Relaxed structures from a DFT study of one Ta atom on free-standing pristine hexagonal bilayer SiO2

They can include metastable forms and reference structures, such as a clean host or a free molecule. Learned potentials proposed many of the starting structures, and made any amorphous part.

A slab (O56Si28Ta, net moment 1 μB), relaxed in r2SCAN+rVV10:
85
Lattice="13.1546 4.5569 0 -10.5236 9.1137 0 0 0 18" pbc="T T F"
O -8.65 8.032 6.379
Ta 0.745 0.431 6.641
O -6.53 6.585 7.041
O 3.972 2.336 7.135
O -5 4.469 7.118
O -3.861 6.849 7.127
O -1.015 2.064 7.242
O 6.659 2.479 7.185
O 10.737 4.495 7.205
O 5.227 4.645 7.196
O 9.372 6.743 7.213
O 6.663 6.84 7.189
O 3.973 6.941 7.228
O 2.077 8.81 7.226
O -2.782 9.234 7.197
O -1.202 11.364 7.218
O 1.491 11.378 7.182
O 1.355 6.347 7.321
O -1.19 7.198 7.26
O 1.458 3.285 7.364
O -0.728 4.669 7.403
Si -8.007 7.057 7.489
O 4.082 10.388 7.544
Si 2.449 1.946 7.643
Si -5.142 5.995 7.62
Si 5.262 3.115 7.707
Si 5.296 6.154 7.736
Si 8.032 7.533 7.705
Si -2.644 7.727 7.733
Si -2.614 10.742 7.733
Si 10.687 6.002 7.777
Si -0.155 6.117 7.849
Si 2.52 7.362 7.795
Si 2.494 10.25 7.804
Si 0.137 12.085 7.758
Si -0.067 3.281 7.882
O -7.898 7.694 8.984
O -5.174 6.019 9.227
O 2.627 1.876 9.274
O 5.284 3.077 9.321
O 5.294 6.157 9.347
O 7.985 7.557 9.314
O -2.677 7.66 9.344
O -2.601 10.721 9.342
O 10.658 6.066 9.378
O 2.593 7.461 9.408
O 2.239 10.334 9.382
O 0.093 12.142 9.366
O -0.139 3.138 9.47
O -0.095 6.155 9.457
Si -7.938 7.643 10.607
Si 2.617 1.618 10.849
Si -5.287 6.093 10.83
Si 5.26 3.057 10.931
Si 7.919 7.606 10.926
Si 2.564 10.557 10.938
Si 5.275 6.098 10.958
Si 10.568 6.081 11.001
Si -2.689 7.646 10.958
Si 2.618 7.556 11.022
Si -2.63 10.684 10.953
Si 0.037 12.144 10.986
Si -0.022 3.092 11.076
Si -0.065 6.128 11.067
O 3.921 11.393 11.125
O -6.643 6.878 11.198
O -7.977 9.15 11.173
O -5.295 4.586 11.414
O -4.023 6.883 11.445
O 3.972 2.249 11.472
O 6.596 2.349 11.488
O 1.339 2.357 11.521
O 5.248 4.575 11.471
O 10.527 4.555 11.508
O 3.954 6.818 11.537
O 6.611 6.842 11.478
O 9.244 6.867 11.478
O -2.687 9.166 11.484
O -1.29 11.393 11.497
O -1.297 2.264 11.618
O -0.068 4.611 11.621
O -1.392 6.898 11.564
O 1.277 6.858 11.592
O 2.676 9.078 11.571
O 1.335 11.387 11.575

A slab (O56Si28Ta, net moment 1 μB), relaxed in r2SCAN+rVV10:
85
Lattice="13.1546 4.5569 0 -10.5236 9.1137 0 0 0 18" pbc="T T F"
Ta 2.015 12.638 6.599
O 11.131 4.857 6.772
O 3.886 12.141 6.79
O -5.179 4.559 6.972
O 5.554 4.57 7.041
O -1.362 6.682 7.021
O 3.914 6.65 7.012
O 9.18 6.725 6.989
O -6.686 6.759 6.995
O -4.012 6.878 6.989
O 1.274 6.993 7.015
O 6.54 6.96 6.992
O -2.599 9.045 6.996
O 2.832 9.064 7.006
O -4.151 11.185 7.028
O -1.495 11.412 6.985
O 1.182 2.067 7.06
O 3.768 2.691 7.075
O -1.414 2.764 7.095
O 0.358 4.611 7.055
O -7.401 9.305 7.11
Si -5.307 6.073 7.514
Si 10.629 6.217 7.497
Si -2.642 7.529 7.54
Si 2.686 7.543 7.548
Si 7.92 7.599 7.516
Si -7.826 7.791 7.507
Si -2.757 10.551 7.538
Si 2.663 1.65 7.611
Si 0.065 3.131 7.603
Si 5.249 3.09 7.585
Si 0.05 6.113 7.569
Si 5.322 6.076 7.557
Si 2.066 10.293 7.737
Si -0.048 11.447 7.721
O 0.482 9.912 8.089
O -5.298 6.077 9.123
O 10.595 6.055 9.102
O -2.639 7.547 9.15
O 7.924 7.607 9.126
O -7.947 7.674 9.112
O 2.847 10.56 9.135
O -0.221 12.27 9.112
O 2.618 1.655 9.217
O 0.102 3.095 9.208
O 5.268 3.06 9.194
O 0.015 6.104 9.179
O 5.295 6.096 9.167
O 2.674 7.566 9.163
O -2.703 10.585 9.151
Si -5.284 6.084 10.735
Si 10.556 6.075 10.718
Si -7.911 7.64 10.728
Si 7.92 7.608 10.738
Si 2.664 10.634 10.738
Si -0.05 12.166 10.718
Si 2.639 1.576 10.826
Si 0.029 3.071 10.818
Si 5.276 3.062 10.806
Si 0.009 6.104 10.791
Si 5.292 6.096 10.78
Si -2.641 7.582 10.761
Si 2.656 7.605 10.778
Si -2.651 10.616 10.766
O 1.315 11.419 11.136
O -6.585 6.884 11.246
O 9.27 6.891 11.244
O -1.274 2.246 11.28
O 6.602 2.316 11.329
O -0.039 4.59 11.348
O 5.254 4.583 11.33
O 10.491 4.563 11.281
O -3.948 6.797 11.283
O 1.351 6.826 11.319
O 6.638 6.81 11.297
O -1.3 6.883 11.318
O 3.995 6.887 11.319
O -2.694 9.099 11.3
O 2.616 9.127 11.314
O 7.848 9.124 11.276
O -7.91 9.15 11.292
O -1.308 11.337 11.295
O 3.948 11.427 11.306
O 1.347 2.348 11.401
O 3.979 2.286 11.366

A slab (O56Si28Ta, net moment 5 μB), relaxed in r2SCAN+rVV10:
85
Lattice="13.1546 4.5569 0 -10.5236 9.1137 0 0 0 18" pbc="T T F"
Ta 2.014 12.639 6.599
O 11.132 4.859 6.771
O 3.887 12.145 6.79
O -5.178 4.56 6.973
O 5.558 4.569 7.046
O 3.913 6.646 7.016
O -1.362 6.679 7.024
O 9.179 6.725 6.989
O -6.685 6.761 6.995
O -4.012 6.879 6.99
O 1.274 6.993 7.019
O 6.538 6.961 6.995
O -2.597 9.045 7
O 2.834 9.063 7.009
O -4.154 11.181 7.033
O -1.498 11.416 6.99
O 1.182 2.065 7.061
O 3.766 2.696 7.08
O -1.415 2.768 7.097
O 0.36 4.611 7.058
O -7.398 9.307 7.111
Si -5.306 6.074 7.514
Si 10.629 6.218 7.497
Si -2.641 7.528 7.542
Si 7.92 7.6 7.518
Si -7.825 7.793 7.506
Si -2.758 10.551 7.542
Si 2.663 1.651 7.613
Si 0.065 3.13 7.605
Si 5.248 3.089 7.589
Si 0.05 6.111 7.573
Si 5.322 6.075 7.561
Si 2.686 7.541 7.552
Si 2.066 10.292 7.737
Si -0.049 11.448 7.722
O 0.481 9.912 8.086
O -5.298 6.078 9.124
O 10.594 6.055 9.102
O 7.924 7.609 9.127
O -7.946 7.676 9.112
O 2.843 10.562 9.138
O -0.217 12.268 9.116
O 2.617 1.654 9.218
O 0.104 3.094 9.21
O 5.266 3.059 9.198
O 0.015 6.101 9.183
O 5.295 6.094 9.17
O -2.639 7.546 9.152
O 2.674 7.565 9.167
O -2.704 10.586 9.156
Si -5.284 6.085 10.735
Si 10.555 6.074 10.718
Si -7.912 7.638 10.728
Si 7.92 7.608 10.739
Si 2.663 10.634 10.741
Si -0.048 12.165 10.722
Si 2.639 1.574 10.828
Si 0.029 3.069 10.819
Si 5.275 3.061 10.811
Si 0.009 6.102 10.795
Si 5.291 6.095 10.783
Si -2.641 7.581 10.764
Si 2.655 7.605 10.782
Si -2.651 10.616 10.77
O 1.285 11.364 11.143
O -6.619 6.826 11.247
O 9.235 6.833 11.246
O -1.307 2.3 11.28
O -5.239 4.569 11.277
O 5.319 4.582 11.334
O 10.553 4.561 11.281
O -1.331 6.825 11.321
O 3.963 6.831 11.324
O -3.981 6.856 11.285
O 1.32 6.879 11.322
O 6.604 6.868 11.299
O -7.846 9.148 11.292
O -2.628 9.098 11.303
O 2.677 9.127 11.319
O -3.956 11.372 11.335
O -1.34 11.392 11.301
O 3.916 11.478 11.303
O 1.315 2.29 11.401
O 3.946 2.341 11.37
O 0.025 4.588 11.352

A slab (O56Si28Ta, net moment 1 μB), relaxed in r2SCAN+rVV10:
85
Lattice="13.1546 4.5569 0 -10.5236 9.1137 0 0 0 18" pbc="T T F"
O 10.464 4.553 6.597
O 9.16 6.839 6.63
O -1.349 11.37 6.649
O 1.261 2.243 6.696
O -1.363 2.273 6.707
O 3.918 2.286 6.685
O 6.543 2.296 6.677
O 5.209 4.578 6.676
O -6.559 6.848 6.702
O -3.928 6.818 6.697
O -1.308 6.832 6.714
O 1.302 6.82 6.723
O 6.533 6.844 6.666
O 3.912 6.88 6.7
O -2.663 9.109 6.679
O 7.866 9.12 6.666
O 1.298 11.424 6.718
O 3.933 11.389 6.719
O -0.022 4.529 6.753
O 2.569 9.143 6.754
O -7.899 9.105 6.857
Si 5.23 3.059 7.219
Si -5.248 6.071 7.23
Si 5.218 6.096 7.217
Si 10.459 6.059 7.171
Si -2.626 7.597 7.236
Si 7.855 7.599 7.189
Si -2.671 10.631 7.205
Si -0.054 12.165 7.18
Si 2.602 1.551 7.261
Si -0.041 3.003 7.272
Si -0.008 6.056 7.264
Si -7.891 7.55 7.279
Si 2.594 7.616 7.261
Si 2.604 10.666 7.282
O 5.257 3.095 8.833
O -5.195 6.04 8.845
O 10.399 5.999 8.781
O 5.216 6.099 8.83
O -2.596 7.616 8.847
O 7.861 7.593 8.802
O -2.673 10.637 8.817
O -0.111 12.216 8.79
O 2.574 1.741 8.864
O -0.056 2.954 8.888
O 0.005 6.047 8.875
O -7.897 7.355 8.886
O 2.593 7.62 8.872
O 2.601 10.71 8.898
O -6.204 9.137 9.916
Si 3.196 1.205 10.265
Si -7.268 7.91 10.278
Si 5.27 3.117 10.448
Si 10.38 6.041 10.386
Si 5.22 6.133 10.44
Si 7.843 7.562 10.411
Si -2.698 10.662 10.427
Si -0.123 12.166 10.395
Si -0.218 3 10.493
Si -5.138 6.011 10.458
Si 0.012 6.041 10.485
Si -2.58 7.623 10.457
Si 2.601 7.62 10.482
Si 2.445 10.658 10.503
O -1.743 2.614 10.888
O 10.763 4.552 10.938
O 8.924 6.475 10.921
O 0.932 11.067 10.904
O -1.553 11.68 10.942
O 3.879 2.485 10.992
O -4.987 4.487 10.968
O 0.106 4.504 11.004
O 5.431 4.627 10.985
O -6.517 6.671 11.011
O 3.845 6.743 11.005
O -1.331 6.761 11.008
O -3.915 6.903 11
O 1.259 6.91 11.026
O 6.406 7.09 10.954
O 2.73 9.148 11.01
O -2.484 9.155 10.976
O -4.072 11.282 10.983
O 0.68 1.854 11.211
O 3.374 11.771 11.23
Ta -9.331 9.1 11.403

A slab (O56Si28Ta, net moment 5 μB), relaxed in r2SCAN+rVV10:
85
Lattice="13.1546 4.5569 0 -10.5236 9.1137 0 0 0 18" pbc="T T F"
O 2.625 9.082 6.65
O -1.329 11.349 6.633
O 1.303 11.361 6.6
O -1.299 2.21 6.696
O 3.957 2.297 6.702
O 6.572 2.278 6.668
O -0.027 4.543 6.683
O 10.496 4.523 6.708
O 5.279 4.572 6.699
O -3.986 6.822 6.702
O -1.344 6.821 6.678
O 1.299 6.809 6.68
O 3.95 6.827 6.68
O 6.599 6.835 6.716
O -7.904 9.108 6.719
O -2.668 9.088 6.668
O 7.89 9.103 6.723
O 3.924 11.388 6.719
O -6.618 6.819 6.753
O 9.236 6.826 6.754
O 1.333 2.287 6.862
Si 5.279 3.055 7.232
Si -0.026 6.065 7.22
Si 5.27 6.089 7.238
Si -2.662 7.575 7.219
Si 2.62 7.568 7.207
Si -2.647 10.61 7.192
Si 2.599 10.601 7.182
Si -0.011 12.097 7.174
Si 2.677 1.505 7.281
Si -0.036 3.037 7.261
Si 10.54 6.032 7.273
Si -5.291 6.064 7.261
Si -7.928 7.596 7.281
Si 7.913 7.587 7.265
O 5.332 3.084 8.847
O -0.044 6.103 8.835
O 5.268 6.124 8.849
O -2.665 7.576 8.832
O 2.615 7.569 8.819
O -2.639 10.611 8.805
O 2.527 10.577 8.792
O 0.011 12.019 8.784
O 2.846 1.4 8.886
O -0.217 3.11 8.864
O 10.575 5.994 8.889
O -5.296 6.064 8.873
O -7.967 7.614 8.897
O 7.926 7.595 8.876
O 2.148 3.759 9.911
Si 2.677 2.224 10.277
Si 0.563 3.378 10.262
Si -0.057 6.128 10.45
Si -2.693 7.595 10.441
Si 2.58 7.559 10.429
Si 2.564 10.541 10.397
Si -2.62 10.581 10.414
Si -0.034 12.021 10.389
Si 5.386 3.119 10.46
Si 10.455 5.88 10.494
Si -5.292 6.073 10.482
Si 5.27 6.142 10.459
Si -8 7.455 10.502
Si 7.935 7.598 10.486
O 10.031 4.366 10.893
O 2.273 9.06 10.945
O 4.043 10.908 10.906
O -1.14 10.98 10.923
O 1.446 11.604 10.94
O 4.124 2.257 11.012
O 6.78 2.486 10.97
O -0.202 4.607 10.994
O 5.229 4.625 11.002
O -3.911 6.712 11.006
O 1.354 6.68 10.984
O 6.64 6.794 11.01
O -6.55 6.948 11.01
O 9.313 6.911 11.005
O -1.285 7.02 10.986
O 3.99 6.988 10.979
O -2.924 9.101 10.957
O 7.806 9.113 11.027
O -1.257 1.531 11.209
O -8.502 8.816 11.226
Ta 0.614 1.034 11.4

A slab (O56Si28Ta, net moment 5 μB), relaxed in r2SCAN+rVV10:
85
Lattice="13.1546 4.5569 0 -10.5236 9.1137 0 0 0 18" pbc="T T F"
Ta -9.32 9.097 6.6
O 0.697 1.853 6.791
O 3.385 11.768 6.772
O 3.89 2.479 7.008
O -4.98 4.484 7.03
O 0.119 4.502 6.995
O 5.439 4.623 7.014
O -6.506 6.671 6.988
O 3.856 6.741 6.994
O -1.32 6.758 6.991
O -3.903 6.898 6.998
O 1.27 6.908 6.973
O 6.418 7.085 7.044
O 2.741 9.145 6.989
O -2.477 9.151 7.022
O -4.061 11.28 7.016
O -1.729 2.61 7.11
O 10.771 4.549 7.06
O 8.937 6.475 7.077
O 0.945 11.067 7.094
O -1.54 11.674 7.055
Si -0.204 2.998 7.507
Si -5.129 6.008 7.54
Si 0.024 6.039 7.515
Si -2.569 7.619 7.541
Si 2.612 7.618 7.518
Si 2.457 10.655 7.497
Si 5.28 3.113 7.551
Si 10.392 6.039 7.611
Si 5.23 6.129 7.559
Si 7.853 7.559 7.587
Si -2.688 10.658 7.571
Si -0.113 12.163 7.603
Si 3.208 1.201 7.739
Si -7.259 7.907 7.723
O -6.193 9.133 8.091
O 2.584 1.742 9.137
O -0.044 2.953 9.112
O 0.016 6.044 9.124
O -7.886 7.348 9.114
O 2.604 7.617 9.127
O 2.612 10.706 9.102
O 5.266 3.091 9.165
O -5.186 6.037 9.154
O 10.412 5.998 9.217
O 5.227 6.095 9.169
O -2.586 7.613 9.151
O 7.87 7.59 9.196
O -2.663 10.633 9.181
O -0.1 12.213 9.208
Si 2.612 1.548 10.74
Si -0.03 3.001 10.728
Si 0.003 6.053 10.736
Si -7.881 7.547 10.72
Si 2.605 7.613 10.739
Si 2.615 10.663 10.718
Si 5.24 3.055 10.781
Si -5.238 6.068 10.768
Si 5.229 6.092 10.782
Si 10.47 6.057 10.826
Si -2.615 7.594 10.763
Si 7.865 7.596 10.809
Si -2.66 10.628 10.793
Si -0.043 12.162 10.818
O -7.882 9.102 11.14
O -0.001 4.527 11.248
O 2.59 9.14 11.246
O 1.268 2.234 11.305
O -1.356 2.278 11.292
O 3.925 2.289 11.317
O 6.55 2.285 11.321
O 5.228 4.574 11.322
O -6.552 6.84 11.298
O -3.921 6.821 11.302
O -1.301 6.822 11.285
O 1.309 6.825 11.277
O 6.54 6.848 11.332
O 3.919 6.869 11.299
O -2.644 9.106 11.32
O 7.884 9.117 11.332
O -1.342 11.375 11.35
O 1.305 11.414 11.281
O 3.94 11.392 11.281
O 10.484 4.551 11.4
O 9.167 6.83 11.368
